Relaxed structures: amorphous Si73Al22Ca5 oxide

A learned potential made each cell by melting and quenching, and DFT then relaxed it at 0 K.

A cell of the glass, with its volume free (Al8Ca2O66Si26), relaxed in r2SCAN+rVV10:
102
Lattice="11.2874 0 0 0 11.2874 0 0 0 11.2874" pbc="T T T"
O 9.816 1.97 0.1
Si 2.205 3.823 0.056
Si 0.102 1.89 0.348
O 0.717 3.406 0.443
O 7.644 4.252 0.396
O 2.522 5.359 0.541
Si 6.608 10.96 0.54
O 3.435 2.928 0.586
O 5.243 0.331 1.099
O 8.661 6.512 1.133
Ca 3.664 9.679 1.201
Al 4.41 1.809 1.532
O 7.671 10.453 1.649
Si 8.179 5.087 1.725
O 0.45 1.191 1.761
O 5.69 2.978 1.799
O 3.35 7.598 1.779
Si 3.052 6.073 1.959
O 4.441 5.191 2.141
O 3.258 1.229 2.658
O 9.359 4.507 2.668
O 6.868 5.188 2.663
Si 5.557 4.211 2.823
O 10.158 10.652 2.816
Si 8.552 10.379 3.016
Si 11.199 0.561 3.126
O 2.126 5.642 3.249
O 8.338 8.953 3.69
O 1.248 0.087 3.942
O 8.016 0.298 3.938
O 3.763 10.319 3.937
Si 2.868 0.413 3.961
O 10.382 1.717 4.023
O 5.343 3.665 4.301
Si 9.239 4.769 4.299
O 8.676 6.226 4.614
Al 8.489 1.739 4.699
O 8.132 3.552 4.731
Si 2.551 5.489 4.804
Al 7.904 7.769 4.825
O 5.984 7.935 4.82
O 4.103 5.956 4.95
Al 4.781 9.444 5.044
O 10.553 4.286 5.09
O 3.176 1.32 5.289
O 2.473 3.956 5.275
Al 10.894 2.641 5.494
Al 6.511 3.62 5.569
O 6.864 1.717 5.666
Si 5.254 6.756 5.713
O 1.758 6.541 5.777
O 3.74 8.301 5.847
O 5.656 10.55 6.039
Si 2.507 2.553 6.111
O 6.325 5.483 6.052
O 9.47 1.743 6.279
O 0.966 2.229 6.417
Si 2.331 7.86 6.532
O 8.011 8.246 6.496
O 1.297 9.077 6.55
Si 6.549 0.431 6.587
O 10.723 10.772 6.928
O 8.053 10.896 6.962
Si 9.541 0.491 7.323
O 3.413 2.755 7.447
O 6.273 3.539 7.376
O 5.28 7.067 7.378
Si 7.898 9.278 7.664
Si 0.694 10.054 7.69
Al 5.898 5.251 7.856
O 6.223 1.02 8.067
O 2.726 7.507 8.092
O 1.736 11.115 8.28
Si 4.133 6.96 8.604
O 6.539 9.268 8.558
Si 6.406 2.504 8.655
O 9.086 9.229 8.696
O 9.444 0.951 8.794
O 4.298 5.367 8.752
O 0.264 9.197 8.989
Si 3.498 2.636 9.055
O 7.796 2.951 9.398
O 6.723 5.235 9.409
O 5.093 2.912 9.538
O 3.352 1.156 9.613
O 2.482 3.715 9.726
Si 2.081 0.163 9.87
O 4.845 7.702 9.859
Si 10.211 9.251 9.881
O 9.182 5.488 10.024
Si 6.247 8.548 9.995
Si 7.956 4.426 10.086
O 0.879 1.124 10.434
O 7.505 7.609 10.372
Al 9.087 0.693 10.475
O 7.366 0.521 10.713
O 10.142 7.848 10.684
O 2.474 10.274 10.83
O 9.929 10.481 10.83
Si 8.887 6.892 10.864
Ca 5.017 4.664 11.106
O 5.939 9.568 11.196

A cell of the glass, with its volume free (Al8Ca2O66Si26), relaxed in r2SCAN+rVV10:
102
Lattice="11.2083 0 0 0 11.2083 0 0 0 11.2083" pbc="T T T"
O 5.663 10.77 0.225
O 4.726 7.465 0.454
Si 10.822 0.459 0.833
O 10.591 2.075 0.863
O 6.858 4.35 0.865
O 3.549 1.016 0.988
Al 5.427 3.274 1.011
O 3.79 3.801 1.228
Si 2.369 4.473 1.159
O 1.111 0.105 1.253
O 1.096 8.132 1.305
O 9.257 3.962 1.698
O 9.753 10.774 1.696
O 2.657 6.104 1.805
Si 4.201 6.825 1.8
Si 2.494 0.459 2.041
O 1.117 4.012 2.048
Si 7.847 4.795 2.059
O 5.92 2.223 2.303
Al 10.822 3.208 2.323
O 8.309 6.363 2.279
O 7.412 0.056 2.434
O 5.151 5.687 2.384
Al 1.325 7.186 2.735
O 4.213 8.04 2.829
O 3.01 10.345 2.794
O 8.317 8.859 2.885
Si 8.723 10.418 2.916
O 2.239 1.586 3.164
Si 6.501 1.149 3.283
O 10.668 1.869 3.423
O 7.101 4.545 3.524
Si 8.023 7.4 3.521
O 0.144 6.282 3.58
Si 3.278 9.032 3.67
Si 5.875 5.595 3.825
O 1.965 8.201 3.998
O 5.34 0.335 4.074
O 6.499 7.089 4.084
O 7.545 1.681 4.419
O 9.189 10.851 4.394
O 10.745 4.041 4.54
Si 2.527 1.836 4.732
O 3.725 2.901 4.846
Si 10.887 2.445 4.904
O 4.751 5.259 4.93
O 8.831 7.276 4.903
Si 0.134 5.507 4.977
O 4.165 9.415 5.024
Si 8.585 0.845 5.339
Si 4.48 11.017 5.32
O 3.026 0.47 5.422
O 1.167 2.252 5.492
Si 4.53 3.877 5.837
O 1.569 5.51 5.769
O 9.768 1.818 5.885
O 6.08 3.483 6.155
O 10.457 5.993 6.233
Si 8.945 6.531 6.358
O 8.085 5.155 6.464
O 7.883 0.155 6.596
O 5.23 11.203 6.714
Ca 4.757 8.028 6.894
Si 6.793 4.545 7.206
O 3.792 3.973 7.263
Si 1.61 6.114 7.296
O 5.79 5.841 7.422
O 0.833 7.551 7.514
Si 6.625 10.974 7.533
O 3.149 6.522 7.596
O 8.679 7.485 7.598
O 6.577 9.357 7.733
O 2.63 9.565 7.735
Al 4.278 5.327 8.236
Si 1.239 8.925 8.204
O 1.043 5.059 8.396
O 11.138 9.869 8.358
O 6.97 3.721 8.572
Al 7.699 8.38 8.702
O 6.671 0.703 8.838
O 4.505 8.328 9.245
Al 3.396 9.638 9.344
O 8.607 9.759 9.395
Al 6.789 2.316 9.546
Si 10.174 9.943 9.663
O 3.676 0.044 9.797
O 4.69 5.707 9.858
O 6.838 7.47 9.91
O 1.758 8.728 9.88
Si 0.599 4.993 9.961
O 10.466 4.158 10.225
Si 5.272 7.193 10.156
O 10.42 0.121 10.489
O 0.41 6.515 10.483
O 8.159 2.153 10.631
O 5.361 2.161 10.716
O 10.528 8.785 10.724
O 1.89 4.484 10.815
Si 4.59 0.629 11.001
Si 0.689 7.994 10.994
Ca 7.698 11.109 11.131
Al 9.433 3.16 11.177

A cell of the glass, with its volume free (Al8CaO65Si26), relaxed in r2SCAN+rVV10:
100
Lattice="11.1907 0 0 0 11.1907 0 0 0 11.1907" pbc="T T T"
O 0.151 10.015 0.048
O 3.524 1.091 0.207
O 0.524 1.506 0.304
Si 6.179 8.952 0.326
O 10.911 3.966 0.369
O 2.599 8.105 0.427
Al 10.465 0.357 0.458
Si 1.772 6.676 0.524
O 6.487 1.445 0.649
Si 9.767 6.757 0.638
O 0.189 6.797 0.791
O 4.847 4.786 1.032
Al 9.356 3.885 1.095
O 6.876 10.106 1.2
O 5.682 7.796 1.348
O 9.038 5.54 1.409
O 9.219 8.091 1.428
O 2.528 5.865 1.749
Si 6.379 0.332 1.796
Si 3.413 0.706 1.756
Al 0.862 10.002 1.832
O 2.35 10.764 1.988
O 10.723 0.099 2.238
Si 3.989 5.315 2.207
O 4.866 0.208 2.297
O 3.073 2.048 2.624
O 9.283 2.943 2.72
O 0.973 8.54 2.715
Si 5.922 7.637 2.941
O 7.41 0.768 2.962
Si 8.857 7.873 2.998
O 7.44 7.122 3.168
Al 10.361 1.469 3.341
O 4.94 6.323 3.258
O 6.929 4.279 3.464
O 3.975 4.277 3.585
O 10.147 7.194 3.725
O 8.714 9.347 3.673
O 5.562 8.859 3.862
Si 3.68 2.668 3.967
Si 8.337 3.711 3.957
Si 0.354 7.983 4.069
O 0.23 2.338 4.337
Al 5.603 4.942 4.383
Si 7.734 0.93 4.522
O 9.382 0.411 4.563
O 5.076 2.163 4.556
O 9.244 4.829 4.673
O 1.282 6.967 4.939
O 11.1 9.371 4.89
Si 9.603 9.958 4.878
O 8.026 2.451 4.957
O 2.681 2.532 5.211
O 6.686 0.114 5.404
Al 5.57 9.674 5.387
Si 1.128 2.79 5.583
O 4.226 10.676 5.706
O 8.328 7.186 5.784
Al 5.052 0.968 5.862
O 1.094 4.393 5.885
O 5.776 5.345 6.008
Si 9.127 5.772 6.017
Si 0.924 5.97 6.201
O 8.894 9.749 6.283
O 10.578 6.231 6.547
O 6.429 8.791 6.6
Si 7.98 8.471 6.732
O 0.784 1.83 6.85
O 8.377 4.936 7.125
O 5.223 1.639 7.403
Al 6.713 5.225 7.47
O 1.796 6.424 7.496
O 8.53 8.194 8.22
Si 0.953 1.477 8.415
O 6.232 3.904 8.443
Si 5.798 2.388 8.647
O 0.369 11.157 8.803
O 2.507 1.514 8.906
Si 1.902 7.177 8.908
O 6.863 6.287 8.972
O 3.371 7.886 9.114
O 0.789 8.413 9.094
O 0.163 2.649 9.226
O 7.07 1.621 9.335
Si 7.96 7.372 9.465
Si 0.904 9.924 9.723
O 4.683 2.696 9.82
O 2.469 10.165 10.031
Si 3.23 2.145 10.23
O 1.812 6.124 10.162
O 9.232 6.771 10.292
Si 3.392 8.895 10.402
O 7.219 8.398 10.462
Ca 6.25 4.681 10.623
Si 7.71 1.751 10.811
Si 0.638 2.939 10.776
O 2.231 3.32 10.764
O 4.84 9.455 10.767
O 8.936 0.757 11.06
O 8.119 3.295 11.178

A cell of the glass, with its volume free (Al8Ca2O66Si26), relaxed in r2SCAN+rVV10:
102
Lattice="11.3609 0 0 0 11.3609 0 0 0 11.3609" pbc="T T T"
O 0.907 4.33 0.005
Si 2.221 5.272 0.099
Si 3.978 2.924 0.162
Si 10.685 4.189 0.281
O 9.987 5.64 0.382
Si 5.16 8.303 0.394
Al 0.617 11.204 0.4
Si 8.779 0.17 0.524
O 7.886 1.523 0.507
O 5.544 2.845 0.504
O 10.352 0.479 0.838
O 9.033 7.841 1.134
O 6.385 9.148 1.051
Si 6.848 2.441 1.337
O 0.247 9.834 1.421
O 3.074 2.577 1.467
O 10.461 3.32 1.618
O 2.409 5.76 1.623
O 4.363 7.531 1.551
O 7.581 3.838 1.703
O 8.358 10.669 1.887
O 1.254 0.723 1.966
Si 7.311 9.498 2.312
Si 2.645 1.407 2.499
Si 3.171 6.91 2.485
O 3.822 0.323 2.606
Al 11.101 11.307 2.636
O 6.47 1.579 2.683
Si 9.152 7.353 2.691
Al 0.569 8.668 2.689
O 2.147 8.069 2.854
O 8.551 5.896 3.031
O 10.687 7.522 3.065
Si 10.411 2.873 3.162
Si 7.888 4.445 3.176
Al 5.346 0.41 3.339
O 8.032 8.41 3.27
O 10.234 1.267 3.425
O 6.212 10.143 3.364
O 9.021 3.421 3.834
O 3.782 6.182 3.801
O 0.3 10.073 3.838
O 0.297 3.536 3.922
O 2.413 2.032 3.976
O 6.608 4.211 4.084
Ca 7.955 1.396 4.573
Si 1.552 3.093 4.846
O 5.761 0.346 5.056
Si 6.291 10.147 5.13
O 2.429 4.379 5.232
Si 3.483 5.609 5.296
Si 0.186 9.759 5.459
O 7.874 10.187 5.484
O 10.386 8.694 5.669
O 5.474 8.983 5.749
Al 6.359 4.247 5.799
O 4.867 5.145 6.021
O 10.927 11.186 5.953
O 1.568 9.339 6.118
O 0.973 2.345 6.151
O 2.975 6.809 6.252
O 7.663 5.18 6.409
Al 8.898 9.069 6.413
O 6.691 2.624 6.455
O 8.898 1.317 6.635
Ca 5.155 7.386 7.107
O 8.401 7.601 7.081
Al 2.129 8.051 7.136
Si 10.019 0.259 7.187
Si 7.617 1.912 7.569
Si 8.132 6.117 7.585
Si 0.62 2.276 7.722
O 9.203 10.316 7.802
O 11.073 3.574 8.049
O 11.013 1.023 8.19
O 0.923 7.515 8.273
O 3.49 8.531 8.266
O 7.074 0.642 8.378
O 2.031 2.072 8.47
O 8.369 2.981 8.508
O 9.299 5.404 8.484
O 6.772 6.406 8.539
Si 9.677 3.867 8.836
O 6.828 9.065 9.016
Al 7.786 10.538 9.014
O 3.297 11.039 9.022
Si 3.271 9.507 9.548
Si 2.616 1.041 9.581
Si 7.016 7.591 9.659
Si 1.077 7.7 9.847
O 8.535 7.358 10.107
O 1.783 9.157 10.169
O 3.77 1.834 10.366
O 9.974 3.497 10.382
O 1.405 0.617 10.523
O 2.047 6.547 10.483
O 8.575 10.727 10.535
O 11.04 7.756 10.652
O 5.898 7.245 10.775
O 4.286 9.29 10.808
O 3.518 4.395 11.021
Si 9.674 7.129 11.202

A cell of the glass, with its volume free (Al8Ca2O66Si26), relaxed in r2SCAN+rVV10:
102
Lattice="11.1375 0 0 0 11.1375 0 0 0 11.1375" pbc="T T T"
O 11.078 9.976 0.02
O 4.979 3.859 0.112
O 1.276 7.756 0.254
Si 6.712 9.189 0.307
O 8.282 9.458 0.269
O 9.667 3.467 0.42
O 2.031 5.325 0.421
O 10.61 5.844 0.631
Si 3.793 2.94 0.706
Al 6.381 4.659 0.74
O 4.425 1.432 0.916
O 5.794 6.26 0.989
Si 0.844 9.044 1.123
Al 9.543 9.901 1.403
Si 10.328 4.494 1.512
O 9.192 0.46 1.726
O 6.152 8.69 1.748
O 2.095 9.867 1.662
Si 1.961 4.678 1.921
O 3.192 3.64 2.045
O 0.57 3.853 2.031
O 10.733 8.806 2.102
Si 6.089 7.158 2.244
O 7.062 4.323 2.292
O 6.632 0.477 2.611
O 9.489 4.899 2.829
O 7.648 6.886 2.893
Si 8.203 0.242 2.97
O 1.933 5.883 2.979
O 4.286 10.333 3.006
O 8.475 9.739 3.169
Si 7.968 5.199 3.274
Si 2.667 9.975 3.252
Si 5.262 0.349 3.503
O 4.525 1.79 3.64
O 5.193 6.842 3.553
O 2.683 8.334 3.6
Al 8.234 8.246 4.063
Si 2.112 6.975 4.167
O 1.931 10.893 4.243
O 8.625 1.156 4.252
O 4.862 4.305 4.262
Si 4.69 5.827 4.682
Si 4.297 2.871 4.804
O 7.611 5.107 4.819
O 9.453 7.34 4.851
O 5.886 0.049 5.003
O 3.207 6.225 5.141
O 0.854 7.105 5.12
O 7.003 8.528 5.261
O 2.842 3.067 5.426
Si 9.076 1.221 5.787
Si 10.62 7.216 5.921
O 5.341 2.423 6.03
O 5.334 6.014 6.238
O 9.902 11.032 6.196
Si 6.082 0.997 6.275
O 9.703 2.582 6.36
Al 7.173 5.495 6.441
O 7.662 1.192 6.707
Si 7.151 8.361 6.846
O 10.62 8.558 6.851
O 10.553 5.959 6.971
Al 2.46 3.344 7.089
O 7.75 6.917 7.22
Si 9.745 9.822 7.249
O 8.143 9.544 7.446
O 3.068 9.969 7.395
O 7.317 4.108 7.457
Si 4.07 6.088 7.474
O 5.493 0.326 7.604
O 3.653 4.556 7.647
O 2.936 7.266 7.564
Al 8.775 3.205 7.676
O 5.789 8.59 7.719
O 0.977 3.958 7.757
Al 3.802 0.269 7.939
O 2.909 1.843 7.963
Si 11.134 5.124 8.229
Si 2.75 8.733 8.35
O 5.085 6.316 8.771
O 10.089 10.321 8.759
O 9.742 4.391 8.878
Ca 5.605 3.744 9.001
O 1.313 9.091 9.048
Ca 7.58 0.259 9.135
Si 5.328 7.909 9.128
O 8.617 2.327 9.247
O 0.617 6.067 9.397
O 0.924 0.628 9.538
O 3.9 8.571 9.523
Al 2.334 1.542 9.642
Si 0.353 10.292 9.598
O 3.71 0.331 9.78
O 5.976 1.684 9.862
Si 8.862 3.657 10.183
O 6.429 8.116 10.258
O 7.479 4.426 10.491
Si 5.03 0.725 10.72
O 2.64 2.797 10.726
Si 0.847 6.27 10.991
O 5.933 10.535 10.957

A cell of the glass, with its volume free (Al8Ca2O66Si26), relaxed in r2SCAN+rVV10:
102
Lattice="11.3102 0 0 0 11.3102 0 0 0 11.3102" pbc="T T T"
O 4.871 5.854 0
Si 2.9 10.416 0.026
O 8.799 10.823 0.042
O 7.717 2.02 0.074
Al 8.252 7.823 0.069
O 3.348 0.672 0.19
O 4.215 9.496 0.345
Si 9.422 5.02 0.52
Al 7.718 0.494 0.946
O 10.671 5.925 0.949
O 6.19 10.893 0.924
O 1.775 9.958 1.091
O 2.441 2.866 1.358
Si 5.003 6.163 1.62
O 8.598 4.41 1.7
O 8.444 7.619 1.738
O 3.461 6.027 2.095
O 5.593 7.593 2.185
O 5.916 5.066 2.307
O 0.149 8.106 2.301
Si 11.054 6.523 2.42
Si 1.214 9.307 2.466
O 8.233 0.385 2.594
O 6.581 2.496 2.712
Al 7.251 4.084 2.669
Ca 4.782 9.682 2.813
Si 2.659 2.586 2.931
O 1.047 5.705 2.888
Al 7.25 7.822 2.943
O 4.019 1.711 3.168
O 2.567 8.717 3.22
Si 2.568 5.527 3.328
O 1.376 1.759 3.403
O 0.656 10.503 3.372
O 9.971 6.121 3.529
O 6.961 9.468 3.475
Si 5.537 1.896 3.731
O 2.836 3.983 3.718
Si 7.465 10.96 3.759
O 5.942 0.319 4.089
Si 1.126 0.449 4.328
O 7.865 4.484 4.344
O 7.693 7.045 4.432
Si 8.778 5.896 4.594
O 2.884 6.447 4.628
Si 2.77 8.057 4.725
O 11.025 0.804 5.103
O 8.385 11.138 5.089
O 2.409 0.148 5.215
O 5.539 2.657 5.161
O 4.184 8.693 5.168
O 1.448 8.353 5.609
Al 6.799 3.821 5.704
Si 9.87 11.172 5.676
O 10.441 9.69 5.867
O 9.551 5.77 6.016
Ca 4.272 0.641 6.293
O 6.036 5.141 6.464
O 7.946 2.983 6.631
Si 0.305 8.877 6.625
Al 4.755 8.633 6.849
O 9.483 0.576 7.146
O 6.257 9.418 7.148
Si 10.461 6.107 7.309
O 10.845 7.683 7.362
Al 7.944 1.582 7.496
O 0.573 5.363 7.459
O 3.672 9.85 7.504
O 4.6 7.081 7.563
O 6.512 0.639 7.681
O 1.01 9.894 7.665
O 2.383 3.289 7.812
Si 5.625 5.871 7.812
O 2.629 0.715 8.111
O 0.228 1.785 8.208
Al 1.923 4.863 8.33
Si 2.409 10.392 8.289
Si 6.626 10.43 8.325
Si 10.287 0.893 8.565
Si 1.788 2.027 8.574
O 9.558 5.663 8.573
O 6.99 6.396 8.595
O 4.953 4.811 8.849
O 8.149 10.24 8.829
O 9.002 1.836 9.076
Si 8.128 5.509 9.27
O 7.644 3.963 9.487
O 10.535 10.915 9.452
O 5.618 10.436 9.612
O 2.633 5.322 9.812
O 2.348 10.103 9.866
Si 9.236 10.05 10.048
O 1.785 2.224 10.176
Si 4.141 4.852 10.249
Si 8.509 2.868 10.329
O 9.479 8.505 10.34
O 4.123 3.279 10.771
O 9.793 3.747 10.849
O 8.425 6.021 10.848
O 6.695 8.509 10.998
Si 5.77 9.8 11.108
Si 2.975 2.255 11.286
